Relaxed surfaces of TiTa2S6 (P-31m)

Miller indices refer to the conventional cell with roughly a = 5.8 Å, c = 5.8 Å. A slab's termination, or an adsorbate's site, needn't be the most stable one. Unless it was free, the lattice is the bulk crystal's, which may come from another functional.

A (0001) slab (18 S, 6 Ta and 3 Ti atoms), relaxed in r2SCAN+rVV10:
27
Lattice="5.8528 0 0 -2.9264 5.0687 0 0 0 29.6524" pbc="T T F"
S 3.916 0 7.438
S 0.968 1.677 7.438
S -1.958 3.391 7.438
Ti 0 0 8.925
Ta 2.926 1.69 8.925
Ta 0 3.379 8.925
S 1.938 0 10.408
S -0.969 1.678 10.408
S 1.957 3.39 10.408
S 3.915 0 13.341
S 0.969 1.678 13.341
S -1.957 3.39 13.341
Ti 0 0 14.826
Ta 2.926 1.69 14.826
Ta 0 3.379 14.826
S 1.938 0 16.312
S -0.969 1.678 16.312
S 1.957 3.39 16.312
S 3.915 0 19.244
S 0.969 1.678 19.244
S -1.957 3.39 19.244
Ti 0 0 20.727
Ta 2.926 1.69 20.727
Ta 0 3.379 20.727
S 1.937 0 22.215
S -0.968 1.677 22.215
S 1.958 3.391 22.215
